Relaxed structures from a DFT study of these cases:
- bis(ethylcyclopentadienyl)ruthenium adsorbed on a full inhibitor layer of aniline (bound by aniline → C6H6N* + ½ H2; 3.4 per nm²) on bare WC(0001), ending in W
- the reaction Ru(EtCp)2 → C14H17Ru* + H* (by C-H scission; Ru(EtCp)2 = bis(ethylcyclopentadienyl)ruthenium) at a full inhibitor layer of aniline (bound by aniline → C6H6N* + ½ H2; 3.4 per nm²) on bare WC(0001), ending in W
- the reaction [C6H5N]H* + Ru(EtCp)2 → [C6H5N]Ru(EtCp)* + EtCpH (Ru(EtCp)2 = bis(ethylcyclopentadienyl)ruthenium) at a full inhibitor layer of aniline (bound by aniline → C6H6N* + ½ H2; 3.4 per nm²) on bare WC(0001), ending in W
- bis(ethylcyclopentadienyl)ruthenium adsorbed on a full inhibitor layer of aniline (bound by aniline → C6H6N* + ½ H2; 3.4 per nm²), less one molecule per cell, on bare WC(0001), ending in W
- the reaction Ru(EtCp)2 → C14H17Ru* + H* (by C-H scission; Ru(EtCp)2 = bis(ethylcyclopentadienyl)ruthenium) at a full inhibitor layer of aniline (bound by aniline → C6H6N* + ½ H2; 3.4 per nm²), less one molecule per cell, on bare WC(0001), ending in W

They can include metastable forms and reference structures, such as a clean host or a free molecule. Learned potentials proposed many of the starting structures, and made any amorphous part.

A slab (C68H36N3RuW48), relaxed in r2SCAN+rVV10 with the first 36 atoms held:
156
Lattice="10.0706 0 0 -5.0353 8.7213 0 0 0 32.5" pbc="T T F"
W 0 0 6
W 5.035 0 6
W 2.518 1.454 6
W 7.553 1.454 6
W 0 2.907 6
W 5.035 2.907 6
W -2.518 4.361 6
W 2.518 4.361 6
W 0 5.814 6
W 5.035 5.814 6
W -2.518 7.268 6
W 2.518 7.268 6
C 1.679 0 7.416
C 6.714 0 7.416
C -0.839 1.454 7.416
C 4.196 1.454 7.416
C 1.679 2.907 7.416
C 6.714 2.907 7.416
C -0.839 4.361 7.416
C 4.196 4.361 7.416
C -3.357 5.814 7.416
C 1.679 5.814 7.416
C -0.839 7.268 7.416
C 4.196 7.268 7.416
W 0 0 8.833
W 5.035 0 8.833
W 2.518 1.454 8.833
W 7.553 1.454 8.833
W 0 2.907 8.833
W 5.035 2.907 8.833
W -2.518 4.361 8.833
W 2.518 4.361 8.833
W 0 5.814 8.833
W 5.035 5.814 8.833
W -2.518 7.268 8.833
W 2.518 7.268 8.833
C 9.226 1.449 10.249
C 1.681 2.908 10.248
C 1.679 0 10.251
C 6.716 0 10.263
C 4.199 1.455 10.254
C 6.714 2.908 10.259
C -0.844 4.365 10.253
C 4.2 4.361 10.254
C -3.356 5.811 10.264
C 1.68 5.82 10.254
C -0.839 7.271 10.252
C 4.193 7.264 10.257
W -0.003 2.904 11.643
W 5.038 0.001 11.669
W 2.522 1.455 11.658
W 7.551 1.451 11.677
W 5.038 2.905 11.67
W 2.522 4.366 11.653
W 7.548 4.359 11.685
W 0.003 5.822 11.663
W 5.036 5.81 11.675
W -2.511 7.269 11.673
W 2.518 7.272 11.68
W 5.028 8.718 11.662
C 1.664 0.009 13.082
C 9.227 1.427 13.086
C 4.201 1.472 13.113
C 1.676 2.91 13.063
C 6.709 2.899 13.134
C 4.184 4.345 13.097
C -0.843 4.362 13.077
C 1.688 5.83 13.113
C -0.824 7.267 13.089
C 4.176 7.265 13.118
C 1.68 8.712 13.145
C -3.337 5.822 13.152
W 2.513 1.457 14.44
W 0.008 2.882 14.44
W 5.014 8.692 14.437
W 4.975 0.023 14.482
W 7.575 1.457 14.486
W 5.028 2.956 14.503
W -2.485 4.303 14.546
W 2.492 4.338 14.476
W 0.011 5.775 14.482
W 5.039 5.76 14.454
W -2.51 7.409 14.476
W 2.52 7.25 14.573
C 6.554 0.311 16.144
C -0.7 4.264 16.07
C 6.344 5.391 16.218
C -3.656 6.855 16.205
C 1.429 2.95 16.31
H -0.505 8.097 16.32
H -2.669 4.87 16.357
C -0.047 2.976 16.513
C 1.463 5.39 16.497
H 8.565 0.969 16.649
C 2.214 4.162 16.596
C 0.003 5.507 16.566
H 1.929 2.016 16.659
N 2.259 6.567 16.743
C 5.303 0.07 16.775
N 5.245 3.318 16.832
C 7.536 0.895 16.992
H 6.112 2.822 17.052
C 5.414 4.721 17.098
H 3.151 6.334 17.18
H -0.49 2.354 17.279
H 3.017 4.134 17.317
H -0.436 6.141 17.335
H 1.765 7.227 17.337
C -4.335 7.521 17.29
H 4.516 2.907 17.411
H -4.261 8.608 17.375
H -1.988 8.568 17.921
C 4.989 0.453 18.077
C 4.864 5.407 18.155
C 7.263 1.178 18.336
C 5.056 6.816 18.262
N 3.68 0.376 18.508
H -1.88 3.934 18.581
C 6.013 0.96 18.897
H 1.538 4.441 18.939
H 4.275 4.889 18.907
H 8.072 1.537 18.96
H 1.48 2.072 19.038
H -2.212 6.553 19.016
H 4.602 7.338 19.098
H 3.534 0.227 19.494
C -2.086 4.388 19.541
H 1.313 7.023 19.701
H -0.097 2.032 19.821
C -2.24 5.786 19.775
H 5.823 1.171 19.945
C 0.955 1.771 19.946
H 1.038 0.686 20.035
C 1.437 4.793 19.954
C 1.301 6.16 20.352
C 7.85 3.722 20.798
Ru -0.51 5.067 20.878
H 7.915 2.658 20.973
C 1.363 3.968 21.124
C 1.519 2.479 21.172
C -2.471 6 21.172
H 2.587 2.24 21.272
H -2.228 8.104 21.299
H -3.84 7.539 21.68
C -2.454 4.713 21.802
C 1.137 6.189 21.772
C -2.775 7.313 21.823
H 1.036 2.102 22.079
C 1.174 4.84 22.245
H 1.018 7.075 22.378
H -2.595 4.52 22.854
H 1.082 4.525 23.274
C -2.442 7.368 23.308
H -1.395 7.106 23.474
H -2.62 8.366 23.71
H -3.057 6.668 23.876

A slab (C54H18N3W48), relaxed in r2SCAN+rVV10 with the first 36 atoms held:
123
Lattice="10.0706 0 0 -5.0353 8.7213 0 0 0 27.5" pbc="T T F"
W 0 0 6
W 5.035 0 6
W 2.518 1.454 6
W 7.553 1.454 6
W 0 2.907 6
W 5.035 2.907 6
W -2.518 4.361 6
W 2.518 4.361 6
W 0 5.814 6
W 5.035 5.814 6
W -2.518 7.268 6
W 2.518 7.268 6
C 1.679 0 7.416
C 6.714 0 7.416
C -0.839 1.454 7.416
C 4.196 1.454 7.416
C 1.679 2.907 7.416
C 6.714 2.907 7.416
C -0.839 4.361 7.416
C 4.196 4.361 7.416
C -3.357 5.814 7.416
C 1.679 5.814 7.416
C -0.839 7.268 7.416
C 4.196 7.268 7.416
W 0 0 8.833
W 5.035 0 8.833
W 2.518 1.454 8.833
W 7.553 1.454 8.833
W 0 2.907 8.833
W 5.035 2.907 8.833
W -2.518 4.361 8.833
W 2.518 4.361 8.833
W 0 5.814 8.833
W 5.035 5.814 8.833
W -2.518 7.268 8.833
W 2.518 7.268 8.833
C 1.676 2.903 10.249
C 4.197 4.365 10.25
C 1.682 5.814 10.246
C -0.839 7.269 10.244
C 1.676 0.004 10.253
C 6.717 0.001 10.252
C 4.196 1.457 10.253
C 9.227 1.451 10.254
C 6.719 2.911 10.257
C -0.844 4.357 10.251
C -3.355 5.811 10.258
C 4.197 7.268 10.254
W 5.044 0.001 11.661
W 10.063 0.003 11.673
W 2.517 1.459 11.671
W 7.558 1.452 11.68
W -0.007 2.9 11.666
W 5.039 2.915 11.664
W -2.52 4.364 11.689
W 2.514 4.362 11.659
W 0.005 5.809 11.65
W 5.033 5.822 11.673
W -2.514 7.269 11.667
W 2.521 7.268 11.668
C -0.809 7.247 13.045
C 1.652 0.018 13.097
C 9.214 1.436 13.125
C 4.22 1.471 13.114
C 1.667 2.892 13.103
C 6.752 2.907 13.121
C -0.847 4.342 13.095
C 4.148 4.38 13.057
C -3.344 5.835 13.148
C 1.683 5.804 13.096
C 4.166 7.274 13.116
C 1.699 8.702 13.112
W 5.133 3.007 14.443
W 0.002 5.795 14.443
W -2.488 7.419 14.444
W -0.04 8.708 14.445
W 7.531 1.39 14.5
W 2.548 1.462 14.457
W -0.003 2.897 14.489
W 2.519 4.319 14.507
W 5.007 5.769 14.469
W 2.485 7.228 14.516
W 4.993 8.692 14.494
W -2.51 4.386 14.578
C 5.507 1.683 16.058
C -0.818 4.398 16.096
C -3.84 7.128 16.059
C 4.32 0.892 16.445
H 3.364 1.497 16.429
H 7.083 5.157 16.523
C 1.325 5.619 16.523
C 6.101 5.71 16.457
C -0.162 3.179 16.649
C -0.12 5.658 16.559
H 0.692 0.456 16.72
C 2.07 4.384 16.7
N 2.084 6.833 16.685
H 7.483 2.327 16.768
C 1.252 3.193 16.768
C -4.579 8.114 16.844
C 6.696 1.578 16.893
H -0.639 6.414 17.133
H 1.538 7.566 17.133
H 1.713 2.323 17.233
H -0.714 2.399 17.157
H 2.935 6.677 17.229
H 2.964 4.418 17.313
H 5.528 3.376 17.433
H -2.52 8.057 17.478
C 5.319 5.387 17.642
C 4.365 0.15 17.695
C 4.812 7.746 17.99
C 6.665 0.867 18.078
N 5.33 4.117 18.096
N -1.815 8.318 18.159
C 4.71 6.405 18.38
C 5.525 0.149 18.468
H 4.367 8.512 18.613
H 7.521 0.894 18.741
H 4.749 3.871 18.88
H -1.765 7.73 18.975
H 4.209 6.143 19.308
H 0.478 8.344 19.417

A slab (C68H36N3RuW48), relaxed in r2SCAN+rVV10 with the first 36 atoms held:
156
Lattice="10.0706 0 0 -5.0353 8.7213 0 0 0 32.5" pbc="T T F"
W 0 0 6
W 5.035 0 6
W 2.518 1.454 6
W 7.553 1.454 6
W 0 2.907 6
W 5.035 2.907 6
W -2.518 4.361 6
W 2.518 4.361 6
W 0 5.814 6
W 5.035 5.814 6
W -2.518 7.268 6
W 2.518 7.268 6
C 1.679 0 7.416
C 6.714 0 7.416
C -0.839 1.454 7.416
C 4.196 1.454 7.416
C 1.679 2.907 7.416
C 6.714 2.907 7.416
C -0.839 4.361 7.416
C 4.196 4.361 7.416
C -3.357 5.814 7.416
C 1.679 5.814 7.416
C -0.839 7.268 7.416
C 4.196 7.268 7.416
W 0 0 8.833
W 5.035 0 8.833
W 2.518 1.454 8.833
W 7.553 1.454 8.833
W 0 2.907 8.833
W 5.035 2.907 8.833
W -2.518 4.361 8.833
W 2.518 4.361 8.833
W 0 5.814 8.833
W 5.035 5.814 8.833
W -2.518 7.268 8.833
W 2.518 7.268 8.833
C 1.68 0.001 10.258
C 6.715 0.003 10.264
C 9.222 1.445 10.255
C 4.198 1.456 10.263
C 1.679 2.906 10.251
C 6.714 2.909 10.269
C -0.841 4.361 10.254
C 4.203 4.36 10.259
C -3.355 5.812 10.265
C 1.681 5.813 10.25
C -0.841 7.274 10.254
C 4.193 7.268 10.258
W -0.002 2.902 11.644
W 5.037 0.003 11.675
W 10.059 0.003 11.667
W 2.519 1.454 11.668
W 7.551 1.45 11.683
W 5.041 2.912 11.677
W 2.524 4.361 11.651
W 7.55 4.358 11.685
W 0.005 5.817 11.652
W 5.034 5.816 11.672
W -2.514 7.269 11.673
W 2.517 7.275 11.664
C 9.221 1.419 13.107
C 4.206 1.47 13.122
C 1.678 2.913 13.067
C 4.191 4.345 13.115
C -0.811 4.354 13.062
C -3.337 5.806 13.113
C 1.7 5.806 13.087
C -0.825 7.262 13.093
C 4.157 7.298 13.088
C -3.39 8.716 13.112
C 1.673 8.705 13.144
C 6.708 2.914 13.159
W 2.513 1.442 14.435
W 0.011 2.885 14.444
W 5.02 5.86 14.433
W 4.957 0.033 14.484
W 7.566 1.415 14.511
W 5.013 2.953 14.544
W 2.497 4.321 14.487
W 0.04 5.788 14.458
W 2.539 7.203 14.51
W -2.497 7.287 14.451
W -2.399 4.36 14.569
W 4.974 8.69 14.562
H 1.834 0.014 15.52
H 7.138 2.909 15.528
C 5.917 4.756 15.991
C -3.266 5.899 16.01
C -0.711 4.351 16.069
C 6.378 0.426 16.216
H 8.359 1.382 16.354
C 1.402 3.035 16.391
C 1.481 5.474 16.441
C -0.064 3.081 16.506
C 0.022 5.581 16.535
C 2.209 4.24 16.628
H -0.493 8.042 16.627
N 2.316 6.627 16.698
H 1.868 2.109 16.765
N 4.853 2.88 16.814
C 7.381 1.159 16.869
C 4.903 8.324 16.882
H 3.857 3.019 16.951
H 5.1 7.252 16.982
C 0.308 8.662 17.05
H 3.203 6.359 17.119
H -0.569 2.437 17.203
C 5.596 4.048 17.166
H 3.86 8.402 17.173
H 5.127 2.057 17.341
H -0.413 6.222 17.292
C -2.876 6.298 17.34
H 1.848 7.307 17.293
H -2.295 7.205 17.444
H 2.912 4.278 17.463
H 1.736 0.218 17.864
C 0.652 0.272 18.027
H 0.434 1.337 18.08
C 7.356 1.443 18.222
C 5.347 0.145 18.445
C 6.029 4.439 18.395
C -3.232 5.603 18.463
H 8.171 1.991 18.677
H -1.1 7.473 18.894
C 6.356 0.911 19.031
H -0.23 3.732 19.048
N -0.689 8.329 19.239
H 5.774 3.88 19.288
H 3.229 7.884 19.34
H 1.125 5.773 19.386
H -2.908 5.953 19.437
C -4.667 8.412 19.395
H 1.4 3.289 19.509
C 0.481 3.756 19.879
C 4.161 7.894 19.881
H 6.41 1.018 20.109
H -0.423 8.233 20.209
C 0.765 5.212 20.253
C -3.713 8.227 20.446
H -2.683 8.537 20.387
H 7.82 2.883 20.63
H -0.145 5.695 20.622
C -0.055 2.973 21.033
H 1.519 5.278 21.04
Ru -0.224 0.792 21.244
C 4.354 7.373 21.196
C -1.424 2.64 21.283
C -4.348 7.574 21.549
H 3.602 6.897 21.807
C 0.696 2.523 22.167
H 1.764 2.633 22.295
C 8.553 1.99 22.55
H -3.879 7.282 22.476
H 7.65 1.633 23.02
C -0.203 1.92 23.101
H 0.065 1.49 24.054

A slab (C54H18N3W48), relaxed in r2SCAN+rVV10 with the first 36 atoms held:
123
Lattice="10.0706 0 0 -5.0353 8.7213 0 0 0 27.5" pbc="T T F"
W 0 0 6
W 5.035 0 6
W 2.518 1.454 6
W 7.553 1.454 6
W 0 2.907 6
W 5.035 2.907 6
W -2.518 4.361 6
W 2.518 4.361 6
W 0 5.814 6
W 5.035 5.814 6
W -2.518 7.268 6
W 2.518 7.268 6
C 1.679 0 7.416
C 6.714 0 7.416
C -0.839 1.454 7.416
C 4.196 1.454 7.416
C 1.679 2.907 7.416
C 6.714 2.907 7.416
C -0.839 4.361 7.416
C 4.196 4.361 7.416
C -3.357 5.814 7.416
C 1.679 5.814 7.416
C -0.839 7.268 7.416
C 4.196 7.268 7.416
W 0 0 8.833
W 5.035 0 8.833
W 2.518 1.454 8.833
W 7.553 1.454 8.833
W 0 2.907 8.833
W 5.035 2.907 8.833
W -2.518 4.361 8.833
W 2.518 4.361 8.833
W 0 5.814 8.833
W 5.035 5.814 8.833
W -2.518 7.268 8.833
W 2.518 7.268 8.833
C 1.676 0.004 10.247
C 1.677 2.91 10.247
C -0.847 4.359 10.249
C 1.684 5.814 10.247
C -0.838 7.27 10.24
C 6.719 -0.001 10.252
C 9.225 1.448 10.253
C 4.2 1.461 10.254
C 6.712 2.908 10.265
C 4.202 4.357 10.263
C 6.713 5.809 10.258
C 4.2 7.266 10.256
W 0.006 5.813 11.645
W 5.045 0.001 11.652
W 10.063 0 11.672
W 2.518 1.461 11.656
W 7.552 1.452 11.682
W -0.014 2.903 11.652
W 5.042 2.908 11.698
W 2.522 4.361 11.664
W 7.542 4.36 11.694
W 5.039 5.812 11.68
W -2.512 7.273 11.654
W 2.523 7.267 11.669
C -0.812 7.265 13.024
C 1.659 0.021 13.073
C 9.212 1.432 13.116
C 4.209 1.464 13.109
C 1.648 2.915 13.067
C -0.854 4.358 13.083
C 4.17 4.36 13.142
C -3.328 5.839 13.134
C 1.681 5.811 13.091
C 4.193 7.268 13.123
C 1.69 8.693 13.112
C 6.721 2.909 13.167
W 5.004 0.009 14.435
W 2.493 1.51 14.409
W -0.02 5.822 14.437
W -2.473 7.439 14.43
W 7.564 1.378 14.486
W -0.023 2.911 14.471
W 2.475 4.336 14.506
W 5.002 5.778 14.474
W 2.5 7.231 14.503
W -5.023 8.701 14.503
W 5.095 2.879 14.61
W -2.512 4.389 14.556
C -0.823 4.388 16.091
C -3.647 7.173 16.133
C 5.704 1.308 16.21
C 6.318 5.702 16.183
H 7.73 2.118 16.54
C 1.302 3.168 16.515
H -2.807 5.133 16.466
C 1.287 5.633 16.509
H 3.643 0.684 16.613
C -0.148 3.148 16.573
C 2.068 4.414 16.639
C -0.153 5.654 16.557
N 2.041 6.856 16.669
N 5.039 3.746 16.779
C 5.106 5.194 16.812
C 4.675 0.649 16.948
C 6.948 1.439 16.922
H 1.809 2.29 16.933
H -0.683 6.417 17.11
H 1.487 7.583 17.105
C -4.381 7.948 17.08
H 0.868 0.289 17.19
H -0.632 2.427 17.218
H 4.174 3.398 17.18
H 2.898 6.719 17.214
H 5.797 3.341 17.337
H 2.82 4.456 17.416
C 4.649 5.935 17.948
C 4.918 7.287 18.067
C 4.854 0.115 18.25
C 7.117 0.944 18.205
H -2.05 8.003 18.308
H 8.065 1.102 18.707
H 4.091 5.425 18.729
C 6.087 0.281 18.883
H 4.53 7.838 18.917
N -1.273 8.301 18.884
H -1.115 7.745 19.706
H 1.19 8.673 19.908

A slab (C68H36N3RuW48), relaxed in r2SCAN+rVV10 with the first 36 atoms held:
156
Lattice="10.0706 0 0 -5.0353 8.7213 0 0 0 32.5" pbc="T T F"
W 0 0 6
W 5.035 0 6
W 2.518 1.454 6
W 7.553 1.454 6
W 0 2.907 6
W 5.035 2.907 6
W -2.518 4.361 6
W 2.518 4.361 6
W 0 5.814 6
W 5.035 5.814 6
W -2.518 7.268 6
W 2.518 7.268 6
C 1.679 0 7.416
C 6.714 0 7.416
C -0.839 1.454 7.416
C 4.196 1.454 7.416
C 1.679 2.907 7.416
C 6.714 2.907 7.416
C -0.839 4.361 7.416
C 4.196 4.361 7.416
C -3.357 5.814 7.416
C 1.679 5.814 7.416
C -0.839 7.268 7.416
C 4.196 7.268 7.416
W 0 0 8.833
W 5.035 0 8.833
W 2.518 1.454 8.833
W 7.553 1.454 8.833
W 0 2.907 8.833
W 5.035 2.907 8.833
W -2.518 4.361 8.833
W 2.518 4.361 8.833
W 0 5.814 8.833
W 5.035 5.814 8.833
W -2.518 7.268 8.833
W 2.518 7.268 8.833
C -0.846 4.355 10.248
C 1.685 5.812 10.245
C -0.839 7.269 10.239
C 1.676 0.006 10.251
C 6.719 0.001 10.251
C 9.226 1.449 10.254
C 4.198 1.462 10.257
C 1.678 2.905 10.25
C 6.712 2.909 10.262
C 4.199 4.359 10.261
C 6.714 5.81 10.255
C 4.199 7.269 10.255
W 0.007 5.808 11.639
W 5.045 0 11.652
W 10.064 0.003 11.674
W 2.518 1.461 11.667
W 7.554 1.454 11.682
W -0.011 2.897 11.66
W 5.04 2.912 11.694
W 2.519 4.358 11.667
W 7.546 4.362 11.688
W 5.036 5.818 11.675
W -2.513 7.273 11.653
W 2.522 7.269 11.666
C -0.81 7.253 13.015
C 1.656 0.021 13.09
C 9.21 1.433 13.122
C 4.22 1.467 13.124
C 1.658 2.895 13.094
C 6.727 2.917 13.149
C -0.852 4.345 13.081
C 4.155 4.378 13.128
C -3.327 5.844 13.124
C 1.678 5.808 13.083
C 4.181 7.279 13.113
C 1.693 8.699 13.107
W 2.527 1.484 14.446
W -0.018 5.799 14.42
W -2.475 7.423 14.428
W -0.049 8.705 14.437
W 7.534 1.381 14.499
W -0.025 2.897 14.483
W 2.467 4.336 14.508
W -2.517 4.392 14.545
W 4.99 5.807 14.465
W 2.488 7.231 14.493
W 5.023 8.701 14.52
W 5.139 2.958 14.584
C 5.643 1.405 16.048
C -0.861 4.399 16.091
C -3.702 7.225 16.091
C 6.296 5.757 16.177
H 3.492 1.338 16.525
H -2.846 5.199 16.489
C 1.267 5.629 16.481
C -0.173 5.665 16.53
C 4.438 0.738 16.566
C -0.207 3.172 16.617
C 1.223 3.178 16.641
N 2.019 6.848 16.641
H 7.574 2.244 16.695
N 5.017 3.796 16.744
C 2.026 4.398 16.664
C 5.047 5.247 16.743
C 6.816 1.48 16.897
C -4.524 8.029 16.953
H 0.763 0.357 17.102
H 1.707 2.303 17.08
H 4.123 3.448 17.075
H -0.688 6.46 17.051
H 1.479 7.574 17.104
H -0.735 2.395 17.155
H 2.888 6.705 17.17
H 5.742 3.394 17.347
H 2.774 4.463 17.447
H -2.409 8.176 17.762
C 4.49 0.083 17.881
C 4.574 6.005 17.877
C 4.785 7.364 17.954
C 6.811 0.864 18.14
N -1.639 8.257 18.422
H -1.946 5.877 18.533
C 5.694 0.168 18.613
H 4.042 5.493 18.675
H 7.685 0.957 18.779
H 4.386 7.923 18.796
H 0.779 5.962 18.959
H 0.928 1.462 19.234
H 3.47 2.413 19.247
H 0.429 4.377 19.541
H -2.295 4.558 19.639
C -2.049 5.633 19.591
H 0.668 8.456 19.61
H 5.83 2.589 19.95
C 0.541 5.417 19.879
C 1.626 1.414 20.058
C 2.956 1.97 20.089
H 5.965 6.415 20.14
C -3.045 6.493 20.331
C -0.783 5.887 20.36
Ru -2.161 8.468 20.422
H 2.605 5.144 20.454
H 5.052 4.013 20.658
C 5.62 3.108 20.887
C 1.68 5.538 20.878
H 1.857 6.581 21.154
H 6.572 3.421 21.321
C 1.364 0.878 21.365
C 3.517 1.771 21.366
C -1.077 6.517 21.542
C -2.5 6.8 21.617
H 0.439 0.424 21.69
H 1.471 4.976 21.792
C 4.863 2.21 21.855
H 5.465 1.328 22.096
C 2.544 1.071 22.151
H -0.364 6.746 22.324
H -3.041 6.97 22.538
H 4.715 2.736 22.805
H 2.679 0.773 23.181

A slab (C61H26N3RuW48), relaxed in r2SCAN+rVV10 with the first 36 atoms held:
139
Lattice="10.0706 0 0 -5.0353 8.7213 0 0 0 32.5" pbc="T T F"
W 0 0 6
W 5.035 0 6
W 2.518 1.454 6
W 7.553 1.454 6
W 0 2.907 6
W 5.035 2.907 6
W -2.518 4.361 6
W 2.518 4.361 6
W 0 5.814 6
W 5.035 5.814 6
W -2.518 7.268 6
W 2.518 7.268 6
C 1.679 0 7.416
C 6.714 0 7.416
C -0.839 1.454 7.416
C 4.196 1.454 7.416
C 1.679 2.907 7.416
C 6.714 2.907 7.416
C -0.839 4.361 7.416
C 4.196 4.361 7.416
C -3.357 5.814 7.416
C 1.679 5.814 7.416
C -0.839 7.268 7.416
C 4.196 7.268 7.416
W 0 0 8.833
W 5.035 0 8.833
W 2.518 1.454 8.833
W 7.553 1.454 8.833
W 0 2.907 8.833
W 5.035 2.907 8.833
W -2.518 4.361 8.833
W 2.518 4.361 8.833
W 0 5.814 8.833
W 5.035 5.814 8.833
W -2.518 7.268 8.833
W 2.518 7.268 8.833
C -0.846 4.354 10.249
C 1.685 5.812 10.245
C -0.839 7.268 10.239
C 1.676 0.006 10.252
C 6.719 0.002 10.251
C 9.226 1.45 10.254
C 4.197 1.462 10.257
C 1.678 2.905 10.251
C 6.713 2.909 10.261
C 4.199 4.36 10.261
C 6.714 5.81 10.255
C 4.199 7.269 10.255
W 0.007 5.806 11.64
W 5.045 -0.001 11.65
W 10.064 0.003 11.674
W 2.517 1.463 11.668
W 7.554 1.455 11.682
W -0.011 2.898 11.661
W 5.039 2.913 11.692
W 2.519 4.357 11.667
W 7.546 4.363 11.689
W 5.036 5.818 11.675
W -2.513 7.272 11.654
W 2.523 7.268 11.665
C -0.808 7.245 13.012
C 1.655 0.024 13.093
C 9.21 1.436 13.123
C 4.223 1.473 13.122
C 1.662 2.894 13.098
C 6.724 2.922 13.146
C -0.852 4.344 13.083
C 4.153 4.374 13.12
C -3.33 5.845 13.128
C 1.679 5.808 13.085
C 4.18 7.281 13.113
C 1.699 8.7 13.102
W -0.014 5.79 14.427
W -2.472 7.429 14.426
W -0.058 8.702 14.425
W 7.532 1.387 14.49
W 2.542 1.475 14.455
W -0.018 2.895 14.485
W 2.465 4.338 14.511
W -2.523 4.39 14.549
W 4.987 5.799 14.46
W 2.488 7.233 14.497
W 5.017 8.702 14.518
W 5.141 2.977 14.584
C 5.606 1.373 16.019
C -0.858 4.39 16.071
C -3.742 7.201 16.054
C 6.275 5.736 16.175
C 4.318 0.777 16.434
H 3.432 1.486 16.44
H -2.848 5.195 16.477
C 1.256 5.628 16.494
C -0.187 5.661 16.537
C -0.213 3.17 16.625
N 2.007 6.851 16.644
H 7.586 2.045 16.729
C 1.209 3.183 16.694
C 2.015 4.396 16.674
N 5.027 3.773 16.777
C 5.059 5.222 16.79
C 6.725 1.398 16.95
C -4.56 8.014 16.922
H 0.713 0.35 17.049
H -0.717 6.391 17.136
H 1.459 7.581 17.087
H 1.684 2.318 17.158
H -0.749 2.409 17.177
H 4.159 3.41 17.162
H 2.869 6.718 17.185
H 5.776 3.379 17.353
H 2.785 4.466 17.433
C 4.315 0.052 17.719
H -2.64 8.129 17.774
C 4.58 5.997 17.899
C 4.777 7.364 17.947
C 6.654 0.8 18.175
N -1.804 8.255 18.34
C 5.469 0.102 18.566
H 4.039 5.513 18.705
H 4.374 7.937 18.775
H 7.497 0.837 18.856
H 0.492 8.069 19.356
H 1.283 2.417 19.64
H 6.392 3.062 19.555
H 3.645 3.725 19.552
Ru 3.694 0.849 19.751
C 3.404 2.912 20.218
H 5.801 4.578 20.248
C 2.144 2.208 20.26
C 6.335 3.652 20.472
H 7.35 3.925 20.762
C 4.27 2.386 21.224
C 2.244 1.211 21.271
H 1.48 0.505 21.559
C 5.647 2.856 21.574
C 3.57 1.306 21.835
H 6.255 1.987 21.843
H 5.585 3.472 22.48
H 3.972 0.665 22.607

A slab (C62H30N2RuW48), relaxed in r2SCAN+rVV10 with the first 36 atoms held:
143
Lattice="10.0706 0 0 -5.0353 8.7213 0 0 0 30" pbc="T T F"
W 0 0 6
W 5.035 0 6
W 2.518 1.454 6
W 7.553 1.454 6
W 0 2.907 6
W 5.035 2.907 6
W -2.518 4.361 6
W 2.518 4.361 6
W 0 5.814 6
W 5.035 5.814 6
W -2.518 7.268 6
W 2.518 7.268 6
C 1.679 0 7.416
C 6.714 0 7.416
C -0.839 1.454 7.416
C 4.196 1.454 7.416
C 1.679 2.907 7.416
C 6.714 2.907 7.416
C -0.839 4.361 7.416
C 4.196 4.361 7.416
C -3.357 5.814 7.416
C 1.679 5.814 7.416
C -0.839 7.268 7.416
C 4.196 7.268 7.416
W 0 0 8.833
W 5.035 0 8.833
W 2.518 1.454 8.833
W 7.553 1.454 8.833
W 0 2.907 8.833
W 5.035 2.907 8.833
W -2.518 4.361 8.833
W 2.518 4.361 8.833
W 0 5.814 8.833
W 5.035 5.814 8.833
W -2.518 7.268 8.833
W 2.518 7.268 8.833
C 1.677 0 10.25
C 9.23 1.449 10.246
C -0.838 7.268 10.247
C 4.198 1.457 10.253
C 1.684 2.91 10.25
C 6.71 2.912 10.254
C -0.843 4.366 10.25
C 4.199 4.363 10.257
C 1.685 5.819 10.259
C 6.71 5.813 10.253
C 4.193 7.266 10.259
C 1.679 8.714 10.257
W -0.003 2.903 11.646
W 10.063 -0.001 11.668
W 2.524 1.45 11.661
W 7.55 1.453 11.659
W 5.035 2.913 11.676
W 2.526 4.368 11.669
W 7.546 4.368 11.673
W 0.002 5.819 11.664
W 5.033 5.813 11.678
W -2.516 7.265 11.661
W 2.518 7.264 11.696
W -0.002 8.719 11.662
C 9.221 1.449 13.094
C 4.2 1.453 13.119
C 1.692 2.903 13.066
C 6.716 2.924 13.101
C -0.861 4.365 13.074
C 4.206 4.353 13.126
C -3.345 5.81 13.108
C 1.679 5.824 13.15
C -0.836 7.262 13.086
C 4.185 7.269 13.139
C -3.367 8.71 13.089
C 1.665 8.702 13.101
W 2.504 1.427 14.44
W 7.49 1.448 14.436
W 0.037 2.934 14.415
W -2.532 7.28 14.427
W 5.038 8.713 14.447
W 5.053 2.919 14.536
W 2.528 4.325 14.494
W -2.475 4.379 14.535
W -0.023 5.802 14.49
W 5.074 5.832 14.468
W -0.045 8.719 14.49
W 2.539 7.283 14.635
C 6.662 0.161 15.981
C -0.713 4.278 16.043
C 1.465 2.939 16.223
C 6.721 2.587 16.356
C 7.488 1.314 16.48
H 1.922 1.969 16.542
C -0.032 2.958 16.455
C 2.235 4.132 16.641
C 1.481 5.338 16.623
C 0.035 5.46 16.594
C 5.324 0.101 16.67
H 7.272 3.464 16.723
H 5.046 5.637 16.734
C 5.289 2.586 16.782
N 2.277 6.501 16.864
C 4.767 1.312 17.151
H -0.041 7.92 17.176
H 8.2 1.175 17.286
H -0.435 2.388 17.284
H 3.113 4.065 17.276
H -0.45 6.158 17.27
H 4.982 3.425 17.403
H 3.126 6.263 17.374
C 5.574 6.304 17.431
H 1.781 7.218 17.384
H 4.272 8.123 17.578
H -2.695 5.079 17.941
C 5.129 7.568 17.932
H 3.15 0.4 17.977
N 3.719 1.236 18.032
H 3.169 2.075 18.143
C -3.3 5.954 18.122
C -4.012 7.992 18.929
C -2.986 6.994 19.052
H -0.909 7.357 19.319
H 0.961 0.191 19.493
H 2.343 5.18 19.511
H 4.289 3.309 19.646
Ru 5.136 6.116 19.562
H 7.286 3.518 19.655
C -1.767 7.032 19.924
C 3.222 5.222 20.138
H 6.276 2.195 20.228
C 4.246 4.227 20.211
H -1.536 6.01 20.24
C 7 2.95 20.543
H 3.037 0.271 20.822
H 7.883 2.427 20.916
C 3.553 6.258 21.064
C -1.889 7.95 21.131
C 5.217 4.64 21.179
H 2.976 7.152 21.249
C 6.424 3.87 21.615
C 4.777 5.897 21.704
H -2.757 7.682 21.737
H -0.997 7.887 21.757
H 7.188 4.578 21.952
H 6.156 3.273 22.496
H 5.287 6.47 22.464
